Relaxed crystal structures

Zr3AgN (Pm-3m), relaxed in r2SCAN:
{"group": "Pm-3m", "cell": {"a": 4.466}, "sites": [["Ag", "1a", 0, 0, 0], ["N", "1b", 0.5, 0.5, 0.5], ["Zr", "3c", 0, 0.5, 0.5]]}
